Relaxed point defects in InGa3Se4 (Pm)

Each is one defect in a periodic cell, named by the atoms that it adds and removes. Nearby atoms may have rearranged, and its site needn't be the most stable one. Unless it was free, the lattice is the bulk crystal's, which may come from another functional.

Se in place of one In atom (Ga18In5Se25, charge +1), loosely relaxed in r2SCAN+rVV10:
48
Lattice="6.6231 -7.6278 -0.0163 2.23 7.6278 -8.1385 4.3931 7.6278 8.1222" pbc="T T T"
Se 4.512 3.82 -6.463
Se 7.706 1.929 -6.38
Se 4.59 7.625 -6.312
Ga 8.954 -0.013 -5.689
Ga 8.938 3.886 -5.447
Ga 5.457 1.917 -5.184
Ga 5.659 5.629 -5.164
Se 7.744 0.003 -3.415
In 2.297 3.765 -2.872
In 8.926 3.907 -2.883
In 8.801 7.596 -2.756
Ga 5.367 -1.97 -2.719
Ga 5.401 1.984 -2.721
Ga 5.562 5.762 -2.692
Ga 5.532 9.476 -2.692
Se 7.692 -1.74 -1.784
Se 7.722 1.752 -1.791
Se 4.357 7.606 -1.808
Se 11.165 3.813 -1.565
Se 4.484 0.017 -1.547
Se 4.507 3.865 -1.478
Se 1.02 2.013 -1.413
Se 7.658 5.633 -1.411
Se 7.63 9.5 -1.42
Se 5.532 -1.89 1.604
Se 5.453 9.524 1.629
Se 5.538 1.908 1.655
Se 2.304 3.828 1.701
Se 8.852 3.787 1.718
Se 5.492 5.719 1.688
Se 12.068 5.693 1.735
Se 8.879 0.006 1.77
Se 8.843 7.623 1.754
Ga 6.677 11.369 2.677
Ga 6.634 -0.002 2.783
Ga 6.627 3.814 2.78
Ga 6.578 7.643 2.762
Ga 9.958 1.917 2.935
Ga 3.35 5.727 2.946
Ga 9.827 5.697 2.946
Ga 3.425 1.992 2.983
Ga 9.947 1.919 5.403
In 6.551 3.785 5.375
Ga 3.349 5.71 5.414
In 6.534 7.667 5.361
Se 8.931 -0.007 6.551
Se 8.877 3.766 6.637
Se 5.421 5.737 6.711

Se in place of one In atom (Ga18In5Se25, charge +3), loosely relaxed in r2SCAN+rVV10:
48
Lattice="6.6231 -7.6278 -0.0163 2.23 7.6278 -8.1385 4.3931 7.6278 8.1222" pbc="T T T"
Se 7.684 1.962 -6.455
Se 4.495 3.773 -6.488
Se 4.569 7.635 -6.342
Ga 8.871 -0.018 -6.006
Ga 8.905 3.888 -5.428
Ga 5.476 1.846 -5.268
Ga 5.616 5.612 -5.282
In 2.303 3.695 -2.871
Ga 5.448 -1.89 -2.783
Se 8.808 -0.009 -2.762
Ga 5.486 1.816 -2.811
In 8.868 3.929 -2.849
Ga 5.583 5.566 -2.829
In 8.796 7.638 -2.776
Ga 5.547 9.688 -2.793
Se 4.384 7.6 -1.714
Se 7.761 -1.817 -1.597
Se 7.741 1.78 -1.567
Se 4.521 -0.011 -1.532
Se 4.591 3.729 -1.548
Se 11.109 3.852 -1.534
Se 11.12 7.665 -1.549
Se 1.022 1.986 -1.402
Se 7.563 5.707 -1.424
Se 7.549 9.504 -1.424
Se 5.515 -1.883 1.613
Se 5.443 9.506 1.642
Se 5.503 1.925 1.663
Se 2.259 3.872 1.701
Se 12.053 5.645 1.675
Se 5.459 5.72 1.702
Se 8.811 7.6 1.681
Se 8.863 0.016 1.766
Se 8.829 3.798 1.752
Ga 6.667 11.348 2.671
Ga 6.62 0.019 2.772
Ga 6.599 3.825 2.803
Ga 6.579 7.626 2.766
Ga 9.947 1.914 2.944
Ga 3.373 2.031 2.893
Ga 9.843 5.722 2.89
Ga 3.329 5.757 2.971
Ga 9.946 1.926 5.406
In 6.569 3.824 5.405
Ga 3.321 5.77 5.441
In 6.55 7.645 5.366
Se 8.953 3.846 6.6
Se 5.4 5.749 6.735

Se in place of one In atom (Ga18In5Se25, charge -1), loosely relaxed in r2SCAN+rVV10:
48
Lattice="6.6231 -7.6278 -0.0163 2.23 7.6278 -8.1385 4.3931 7.6278 8.1222" pbc="T T T"
Se 7.607 2.097 -6.733
Se 4.398 3.875 -6.356
Se 4.503 7.685 -6.377
Ga 8.799 0.239 -5.769
Ga 8.848 3.893 -5.573
Ga 5.568 1.961 -5.259
Ga 5.513 5.74 -5.122
Se 8.01 -0.131 -3.583
In 8.873 3.755 -3.006
Ga 5.568 1.93 -2.807
In 8.797 7.56 -2.791
Ga 5.505 5.78 -2.66
Ga 5.533 9.405 -2.692
Ga 5.662 -1.959 -2.581
In 2.157 3.99 -2.589
Se 7.861 1.56 -1.901
Se 11.129 3.787 -1.675
Se 4.533 0.036 -1.631
Se 4.419 7.609 -1.612
Se 11.139 7.576 -1.612
Se 1.027 1.865 -1.469
Se 4.581 3.785 -1.539
Se 7.691 5.553 -1.522
Se 7.645 9.469 -1.444
Se 7.502 -2.08 -1.047
Se 5.508 1.929 1.635
Se 5.498 5.754 1.632
Se 5.399 -1.809 1.655
Se 2.304 3.819 1.714
Se 12.088 5.742 1.671
Se 8.874 0.04 1.757
Se 8.873 3.834 1.776
Se 8.894 7.602 1.802
Se 5.5 9.623 1.763
Ga 6.61 3.84 2.74
Ga 6.615 0.035 2.762
Ga 6.618 7.653 2.751
Ga 3.355 5.744 2.901
Ga 6.618 11.539 2.921
Ga 3.38 1.947 2.979
Ga 9.947 1.938 2.963
Ga 9.987 5.72 3.06
In 6.537 3.751 5.315
In 6.583 7.604 5.321
Ga 9.933 1.903 5.419
Ga 3.343 5.696 5.364
Se 8.815 3.764 6.556
Se 5.41 5.687 6.664

Se in place of one In atom (Ga18In5Se25, charge -3), relaxed in r2SCAN+rVV10:
48
Lattice="6.6231 -7.6278 -0.0163 2.23 7.6278 -8.1385 4.3931 7.6278 8.1222" pbc="T T T"
Se 7.64 2.006 -6.721
Se 4.479 7.62 -6.428
Se 4.466 3.831 -6.283
Ga 8.704 -0.027 -5.781
Ga 8.8 3.715 -5.369
Ga 5.705 1.921 -5.127
Ga 5.492 5.766 -5.085
Se 8.227 -0.115 -3.572
In 8.742 3.486 -2.779
In 2.149 4.315 -2.759
In 8.842 7.635 -2.835
Ga 5.877 -1.796 -2.695
Ga 5.78 1.925 -2.654
Ga 5.526 9.381 -2.663
Ga 5.525 5.839 -2.62
Se 4.548 0.019 -1.687
Se 11.147 3.794 -1.713
Se 4.477 3.854 -1.651
Se 1.108 1.99 -1.627
Se 7.749 5.679 -1.587
Se 4.491 7.636 -1.461
Se 7.693 9.544 -1.488
Se 7.538 2.065 -1.061
Se 7.482 -2.093 -0.957
Se 12.032 5.591 1.369
Se 5.415 1.869 1.644
Se 5.494 5.709 1.584
Se 8.876 -0.013 1.71
Se 8.864 3.809 1.748
Se 5.514 9.557 1.701
Se 5.439 -1.926 1.778
Se 2.24 3.765 1.825
Se 8.947 7.624 1.838
Ga 6.623 0.011 2.735
Ga 6.588 3.782 2.678
Ga 6.641 7.602 2.709
Ga 6.58 11.542 2.793
Ga 9.952 1.896 2.899
Ga 3.358 5.715 2.888
Ga 3.308 1.836 3.012
Ga 10.102 5.681 2.968
In 6.596 3.792 5.249
Ga 9.993 1.948 5.347
Ga 3.356 5.705 5.341
In 6.612 7.657 5.266
Se 8.894 3.837 6.412
Se 8.962 -0.001 6.474
Se 5.446 5.724 6.599

Se in place of one In atom (Ga18In5Se25, charge +2, atomic moments summing to 0.7 μB), loosely relaxed in r2SCAN+rVV10:
48
Lattice="6.6231 -7.6278 -0.0163 2.23 7.6278 -8.1385 4.3931 7.6278 8.1222" pbc="T T T"
Se 7.649 1.97 -6.457
Se 4.479 3.815 -6.448
Se 4.462 7.619 -6.215
Ga 8.75 -0.008 -5.752
Ga 8.899 3.875 -5.432
Ga 5.457 1.884 -5.245
Ga 5.602 5.627 -5.169
Se 8.64 -0.01 -2.926
In 8.937 3.856 -2.864
Ga 5.408 -1.899 -2.818
Ga 5.433 1.875 -2.8
In 2.287 3.753 -2.846
In 8.825 7.609 -2.782
Ga 5.639 5.688 -2.711
Ga 5.624 9.555 -2.698
Se 7.668 -1.767 -1.685
Se 7.682 1.753 -1.673
Se 4.49 -0.008 -1.564
Se 11.179 3.81 -1.555
Se 4.57 3.798 -1.54
Se 4.687 7.609 -1.512
Se 1.021 1.991 -1.422
Se 7.706 5.632 -1.416
Se 7.702 9.538 -1.426
Se 5.475 -1.89 1.641
Se 5.447 9.533 1.627
Se 8.855 0.002 1.729
Se 5.47 1.893 1.672
Se 2.261 3.831 1.707
Se 8.826 3.789 1.697
Se 12.035 5.649 1.659
Se 5.451 5.726 1.652
Se 8.803 7.636 1.673
Ga 6.597 3.823 2.74
Ga 6.562 7.632 2.736
Ga 6.649 11.375 2.701
Ga 6.624 0.001 2.769
Ga 9.934 1.908 2.906
Ga 3.326 5.742 2.935
Ga 9.828 5.728 2.855
Ga 3.358 1.996 2.977
In 6.584 3.836 5.332
In 6.535 7.662 5.331
Ga 9.953 1.933 5.371
Ga 3.35 5.733 5.409
Se 8.936 0.02 6.54
Se 8.931 3.835 6.561
Se 5.431 5.742 6.698

Se in place of one In atom (Ga18In5Se25, charge -2, atomic moments summing to 0.6 μB), relaxed in r2SCAN+rVV10:
48
Lattice="6.6231 -7.6278 -0.0163 2.23 7.6278 -8.1385 4.3931 7.6278 8.1222" pbc="T T T"
Se 7.625 2.045 -6.705
Se 4.472 7.65 -6.403
Se 4.433 3.854 -6.328
Ga 8.729 0.082 -5.737
Ga 8.817 3.81 -5.457
Ga 5.622 1.943 -5.203
Ga 5.496 5.76 -5.111
Se 8.14 -0.188 -3.527
In 8.788 3.677 -2.87
In 8.805 7.61 -2.816
Ga 5.655 1.935 -2.744
In 2.139 4.12 -2.681
Ga 5.523 9.403 -2.682
Ga 5.763 -1.887 -2.645
Ga 5.491 5.827 -2.644
Se 4.536 0.024 -1.663
Se 11.139 3.803 -1.692
Se 4.525 3.825 -1.589
Se 7.708 1.802 -1.48
Se 1.053 1.923 -1.542
Se 7.69 5.653 -1.529
Se 4.458 7.64 -1.521
Se 7.661 9.52 -1.464
Se 7.491 -2.1 -0.999
Se 12.049 5.652 1.476
Se 5.463 1.899 1.631
Se 5.486 5.731 1.609
Se 5.408 -1.875 1.703
Se 8.865 0.006 1.732
Se 8.86 3.812 1.749
Se 5.501 9.586 1.725
Se 2.263 3.79 1.773
Se 8.91 7.616 1.812
Ga 6.606 0.013 2.738
Ga 6.599 3.81 2.705
Ga 6.621 7.627 2.727
Ga 6.59 11.549 2.834
Ga 9.941 1.912 2.922
Ga 3.349 5.725 2.896
Ga 3.337 1.885 2.986
Ga 10.056 5.705 2.997
In 6.565 3.776 5.281
In 6.594 7.631 5.294
Ga 9.951 1.932 5.379
Ga 3.351 5.707 5.356
Se 8.924 -0.02 6.494
Se 8.849 3.805 6.49
Se 5.43 5.707 6.635

Se in place of one Ga atom (Ga17In6Se25, charge +3), loosely relaxed in r2SCAN+rVV10:
48
Lattice="6.6231 -7.6278 -0.0163 2.23 7.6278 -8.1385 4.3931 7.6278 8.1222" pbc="T T T"
Se 7.652 1.905 -6.513
Se 4.4 7.496 -6.477
Se 4.441 3.799 -6.387
Ga 8.764 0.008 -5.441
Ga 8.794 3.766 -5.426
Ga 5.516 1.905 -5.189
Ga 5.596 5.661 -5.237
In 8.714 -0.003 -2.849
In 2.165 3.818 -2.784
In 8.757 3.774 -2.835
Ga 5.639 5.637 -2.769
In 8.841 7.562 -2.844
Ga 5.535 -1.896 -2.711
Ga 5.539 1.915 -2.717
Se 5.552 9.533 -2.576
Se 4.495 0.017 -1.553
Se 4.502 3.856 -1.556
Se 11.113 7.613 -1.565
Se 11.13 3.804 -1.481
Se 4.519 7.625 -1.535
Se 7.639 -1.897 -1.436
Se 1.012 1.919 -1.408
Se 7.64 1.901 -1.435
Se 7.675 5.708 -1.43
Se 7.645 9.532 -1.403
Se 5.48 -1.931 1.616
Se 5.632 1.903 1.558
Se 12.051 5.709 1.639
Se 5.477 5.752 1.623
Se 8.888 -0.001 1.748
Se 8.877 3.82 1.735
Se 2.189 3.92 1.66
Se 8.843 7.638 1.743
Se 5.459 9.548 1.675
Ga 3.322 1.885 2.015
Ga 6.63 -0.068 2.716
Ga 6.63 3.884 2.708
Ga 6.608 7.658 2.753
Ga 6.585 11.455 2.758
Ga 9.953 1.923 2.941
Ga 3.391 5.749 2.921
Ga 9.924 5.733 2.936
In 6.602 3.903 5.293
In 6.57 7.66 5.339
Ga 9.955 1.916 5.404
Ga 3.387 5.774 5.392
Se 8.877 3.797 6.575
Se 5.412 5.724 6.714

Se in place of one Ga atom (Ga17In6Se25, charge -1), relaxed in r2SCAN+rVV10:
48
Lattice="6.6231 -7.6278 -0.0163 2.23 7.6278 -8.1385 4.3931 7.6278 8.1222" pbc="T T T"
Se 7.678 1.941 -6.455
Se 4.443 3.851 -6.37
Se 4.47 7.773 -6.113
Ga 8.755 0.073 -5.285
Ga 5.534 1.941 -5.215
Ga 5.531 5.73 -5.132
In 8.831 3.872 -2.996
In 8.758 7.677 -2.981
Ga 5.506 -1.912 -2.775
Ga 5.539 1.912 -2.757
In 8.759 -0.024 -2.729
In 2.146 3.83 -2.743
Ga 5.524 5.703 -2.68
Ga 5.363 9.368 -2.289
Se 4.483 0.002 -1.611
Se 7.672 2.009 -1.57
Se 4.485 3.773 -1.559
Se 11.054 3.849 -1.562
Se 7.674 5.755 -1.554
Se 0.977 1.877 -1.457
Se 7.535 -1.915 -1.431
Se 7.645 9.529 -1.449
Se 4.368 7.417 -1.314
Se 5.793 1.938 1.257
Se 2.154 3.945 1.463
Se 5.519 5.705 1.634
Se 5.359 -1.819 1.662
Se 8.954 0.005 1.723
Se 8.96 3.873 1.708
Se 12.159 5.789 1.651
Se 8.877 7.657 1.714
Se 5.518 9.581 1.659
Ga 6.705 -3.691 2.565
Ga 6.627 0.142 2.568
Ga 6.641 3.714 2.564
Ga 6.615 7.623 2.699
Ga 3.281 5.59 2.785
Ga 6.608 11.487 2.784
Ga 9.972 1.921 2.87
Ga 9.981 5.76 2.891
Se 3.599 1.415 3.533
In 6.518 3.754 5.161
Ga 9.928 1.883 5.327
Ga 3.31 5.651 5.261
In 6.557 7.636 5.276
Se 8.878 -0.056 6.415
Se 8.83 3.781 6.455
Se 5.403 5.681 6.557

Se in place of one Ga atom (Ga17In6Se25, charge -3), loosely relaxed in r2SCAN+rVV10:
48
Lattice="6.6231 -7.6278 -0.0163 2.23 7.6278 -8.1385 4.3931 7.6278 8.1222" pbc="T T T"
Se 7.684 1.922 -6.448
Se 4.511 3.87 -6.242
Ga 8.993 -0.008 -5.558
Ga 8.945 3.905 -5.556
Ga 5.528 1.919 -5.235
Ga 5.498 6.303 -5.12
Se 5.844 9.032 -4.275
In 9.022 -0.007 -2.954
In 8.923 3.834 -2.983
In 8.591 7.818 -2.994
Ga 5.557 -1.938 -2.765
Ga 5.594 1.859 -2.802
In 2.166 3.776 -2.779
Ga 5.453 5.775 -2.722
Ga 5.582 9.382 -2.038
Se 7.752 1.901 -1.665
Se 7.656 5.741 -1.656
Se 7.661 -1.852 -1.56
Se 4.535 -0.027 -1.601
Se 4.531 3.745 -1.627
Se 0.992 1.862 -1.434
Se 11.073 3.855 -1.438
Se 4.394 7.416 -1.183
Se 7.833 9.519 -1.088
Se 5.738 1.91 1.233
Se 2.056 -0.243 1.271
Se 2.163 3.901 1.473
Se 5.388 -1.792 1.748
Se 5.515 5.645 1.736
Se 12.071 5.684 1.695
Se 5.505 9.512 1.712
Se 8.959 -0.023 1.764
Se 8.9 3.805 1.783
Se 8.863 7.575 1.756
Ga 6.636 0.176 2.568
Ga 6.569 3.595 2.642
Ga 3.242 5.532 2.827
Ga 6.62 7.577 2.763
Ga 6.664 11.435 2.766
Ga 9.965 1.882 2.927
Ga 9.955 5.687 2.93
In 6.484 3.616 5.242
Ga 3.26 5.614 5.293
In 6.584 7.597 5.337
Ga 9.929 1.849 5.374
Se 8.84 -0.074 6.403
Se 8.872 3.781 6.482
Se 5.378 5.621 6.521

Se in place of one Ga atom (Ga17In6Se25, charge -5), loosely relaxed in r2SCAN+rVV10:
48
Lattice="6.6231 -7.6278 -0.0163 2.23 7.6278 -8.1385 4.3931 7.6278 8.1222" pbc="T T T"
Se 4.386 7.231 -6.787
Se 7.85 1.91 -6.375
Se 4.512 3.73 -6.272
Ga 8.949 3.956 -5.402
Ga 9.284 0.153 -5.249
Ga 5.653 1.825 -5.234
Ga 5.427 5.841 -5.147
Se 4.431 9.165 -3.866
In 9.276 3.543 -2.895
Ga 5.405 -2.033 -2.81
Ga 5.641 1.805 -2.81
In 2.158 3.788 -2.808
In 8.901 -0.276 -2.701
In 8.618 7.695 -2.699
Ga 5.45 5.777 -2.637
Se 4.517 -0.04 -1.651
Se 4.519 3.633 -1.689
Se 7.729 1.824 -1.578
Se 7.646 5.541 -1.643
Se 7.42 -2.074 -1.452
Se 0.945 1.872 -1.515
Se 11.099 4.19 -1.266
Se 7.51 9.435 -1.236
Se 4.245 7.079 -1.062
Se 5.405 1.955 1.587
Se 8.965 3.855 1.579
Se 2.248 4.104 1.553
Se 12.149 5.768 1.713
Se 8.932 7.59 1.68
Se 5.472 9.534 1.653
Se 5.411 -1.84 1.76
Se 8.754 0.164 1.793
Se 5.538 5.724 1.779
Ga 6.687 7.661 2.697
Ga 6.6 11.464 2.727
Ga 6.474 0.142 2.837
Ga 6.78 3.707 2.757
Ga 9.936 2.01 2.902
Ga 10.013 5.681 2.861
Ga 3.294 5.859 2.938
Ga 3.762 3 3.305
In 5.797 3.561 5.146
In 6.587 7.637 5.26
Ga 9.827 -1.859 5.387
Ga 9.811 2.036 5.355
Se 8.615 3.821 6.411
Se 8.839 0.129 6.461
Se 5.387 5.745 6.525

Se in place of one Ga atom (Ga17In6Se25, charge +2, atomic moments summing to 0.7 μB), loosely relaxed in r2SCAN+rVV10:
48
Lattice="6.6231 -7.6278 -0.0163 2.23 7.6278 -8.1385 4.3931 7.6278 8.1222" pbc="T T T"
Se 7.707 1.913 -6.487
Se 4.466 3.765 -6.441
Se 4.438 7.516 -6.428
Ga 8.786 -0.01 -5.435
Ga 8.811 3.777 -5.333
Ga 5.604 5.617 -5.277
Ga 5.555 1.892 -5.209
In 8.675 0.006 -2.861
In 8.846 7.554 -2.851
Se 5.52 9.393 -2.876
In 2.172 3.809 -2.828
Ga 5.61 5.576 -2.82
Ga 5.542 -1.884 -2.741
Ga 5.563 1.899 -2.735
In 8.814 3.842 -2.739
Se 4.527 7.561 -1.695
Se 4.503 0.014 -1.576
Se 4.493 3.803 -1.576
Se 7.527 9.531 -1.577
Se 7.651 -1.916 -1.455
Se 1.01 1.936 -1.437
Se 7.655 1.915 -1.426
Se 11.039 4.091 -1.369
Se 7.602 5.755 -1.436
Se 5.515 -1.956 1.623
Se 5.583 1.879 1.618
Se 12.07 5.711 1.63
Se 5.461 9.537 1.632
Se 8.889 -0.021 1.729
Se 8.865 3.811 1.706
Se 5.448 5.746 1.656
Se 8.866 7.631 1.72
Se 2.256 3.803 1.872
Ga 3.386 1.788 2.527
Ga 6.654 -0.074 2.714
Ga 6.634 3.866 2.692
Ga 6.62 7.653 2.732
Ga 6.612 11.431 2.712
Ga 9.956 1.917 2.903
Ga 9.931 5.718 2.909
Ga 3.368 5.772 3.008
In 6.561 3.95 5.269
In 6.571 7.672 5.322
Ga 9.953 1.959 5.369
Ga 3.321 5.826 5.483
Se 8.856 3.834 6.522
Se 8.878 0.106 6.58
Se 5.419 5.769 6.721

Se in place of one Ga atom (Ga17In6Se25, charge -2, atomic moments summing to 0.6 μB), loosely relaxed in r2SCAN+rVV10:
48
Lattice="6.6231 -7.6278 -0.0163 2.23 7.6278 -8.1385 4.3931 7.6278 8.1222" pbc="T T T"
Se 4.262 7.337 -6.827
Se 7.681 1.906 -6.476
Se 4.484 3.807 -6.297
Ga 8.949 -0.013 -5.53
Ga 8.933 3.862 -5.544
Ga 5.547 1.898 -5.222
Ga 5.471 6.029 -5.22
Se 5.782 9.003 -4.498
In 8.886 3.805 -2.956
In 8.938 0.018 -2.918
In 8.767 7.719 -2.886
Ga 5.575 1.881 -2.776
In 2.185 3.797 -2.782
Ga 5.501 5.765 -2.771
Ga 5.551 -1.914 -2.745
Ga 5.664 9.455 -2.225
Se 4.521 -0.007 -1.584
Se 7.7 1.913 -1.573
Se 4.536 3.784 -1.614
Se 7.661 5.716 -1.611
Se 7.661 -1.852 -1.543
Se 11.101 3.842 -1.502
Se 1.019 1.887 -1.431
Se 4.461 7.507 -1.336
Se 7.85 9.517 -1.177
Se 5.57 1.913 1.497
Se 2.147 3.926 1.473
Se 5.411 -1.825 1.721
Se 8.925 0.004 1.741
Se 5.5 5.664 1.709
Se 12.039 5.688 1.69
Se 5.486 9.522 1.689
Se 8.874 3.804 1.758
Se 8.856 7.58 1.763
Ga 6.637 0.096 2.666
Ga 6.599 3.694 2.713
Ga 3.232 5.564 2.81
Ga 6.602 7.594 2.753
Ga 6.63 11.44 2.756
Ga 9.954 1.89 2.92
Ga 9.932 5.684 2.938
In 6.571 3.699 5.302
Ga 3.292 5.624 5.277
In 6.58 7.614 5.333
Ga 9.961 1.877 5.378
Se 8.922 -0.068 6.455
Se 8.915 3.793 6.53
Se 5.382 5.65 6.553

Se in place of one Ga atom (Ga17In6Se25, charge -4, atomic moments summing to 0.6 μB), relaxed in r2SCAN+rVV10:
48
Lattice="6.6231 -7.6278 -0.0163 2.23 7.6278 -8.1385 4.3931 7.6278 8.1222" pbc="T T T"
Se 4.387 7.299 -6.75
Se 7.836 1.906 -6.358
Se 4.499 3.749 -6.293
Ga 8.935 3.942 -5.406
Ga 9.256 0.147 -5.236
Ga 5.625 1.841 -5.235
Ga 5.424 5.846 -5.159
Se 4.517 9.223 -3.769
In 9.224 3.642 -2.865
Ga 5.432 -1.983 -2.824
Ga 5.625 1.809 -2.804
In 2.159 3.773 -2.811
In 8.918 -0.208 -2.686
Ga 5.435 5.782 -2.651
In 8.606 7.686 -2.689
Se 4.511 3.643 -1.685
Se 4.502 -0.041 -1.638
Se 7.721 1.859 -1.575
Se 7.617 5.558 -1.607
Se 7.45 -2.041 -1.488
Se 0.963 1.866 -1.485
Se 7.47 9.486 -1.324
Se 11.047 4.207 -1.198
Se 4.265 7.117 -1.074
Se 2.168 4.096 1.436
Se 5.46 1.934 1.555
Se 5.451 9.542 1.629
Se 5.401 -1.846 1.744
Se 8.863 3.84 1.672
Se 5.51 5.729 1.731
Se 12.139 5.773 1.737
Se 8.904 7.603 1.668
Se 8.77 0.095 1.824
Ga 6.657 7.674 2.689
Ga 6.591 11.454 2.724
Ga 6.486 0.091 2.849
Ga 6.631 3.756 2.754
Ga 9.984 5.697 2.85
Ga 9.931 1.976 2.895
Ga 3.29 5.742 2.934
Ga 3.652 2.874 3.04
Ga 9.875 1.975 5.345
In 6.287 3.586 5.312
In 6.575 7.632 5.264
Ga 3.201 5.689 5.423
Se 8.847 0.094 6.436
Se 8.743 3.808 6.473
Se 5.39 5.721 6.525
